Relaxed point defects in MgS (P63/mmc)

Each is one defect in a periodic cell, named by the atoms that it adds and removes. Nearby atoms may have rearranged, and its site needn't be the most stable one. Unless it was free, the lattice is the bulk crystal's, which may come from another functional.

N in place of one S atom (Mg24NS23, charge +2, atomic moments summing to 0.6 μB), relaxed in r2SCAN:
48
Lattice="8.5892 0 -5.2878 -4.2946 7.4385 -5.2878 4.2946 7.4385 5.2878" pbc="T T T"
N 5.538 9.197 -8.164
S 2.091 6.045 -6.656
Mg 4.298 4.924 -6.588
S 6.45 6.17 -6.596
Mg 1.742 8.438 -6.638
Mg 6.601 8.61 -6.51
S 2.291 8.689 -4.223
S 4.26 12.326 -4.182
Mg 8.397 2.587 -4.059
S -2.029 8.593 -4.056
S 6.357 8.775 -4.059
Mg 0.169 9.966 -3.959
S 8.603 12.37 -3.964
Mg 6.445 13.594 -3.96
Mg 4.222 2.502 -3.935
S 0.049 4.929 -3.916
S 4.289 4.957 -3.949
Mg -2.114 6.057 -3.913
Mg 2.179 6.2 -3.948
Mg 6.382 6.253 -3.946
Mg 8.561 9.928 -3.928
S 6.374 1.259 -3.799
S 8.553 5.005 -3.796
Mg 4.273 9.957 -3.694
Mg 2.028 1.257 -1.392
S 0.076 9.908 -1.401
S 4.143 2.507 -1.262
Mg 0.006 4.997 -1.314
Mg 4.251 4.986 -1.299
Mg 8.574 5.43 -1.329
S 2.118 6.236 -1.301
S 6.329 6.335 -1.338
S 10.835 6.296 -1.27
Mg 10.694 8.723 -1.308
S 4.222 9.933 -1.263
S 8.542 9.89 -1.291
Mg 0.053 12.401 -1.309
S 2.195 13.656 -1.3
S -0.074 2.531 -1.242
Mg 2.134 8.657 -1.158
Mg 6.379 8.754 -1.228
Mg 4.252 12.375 -1.189
S 4.302 4.981 1.341
Mg 6.429 6.202 1.329
Mg 2.166 6.204 1.364
S 2.106 8.687 1.378
S 6.376 8.687 1.362
Mg 4.243 9.918 1.393
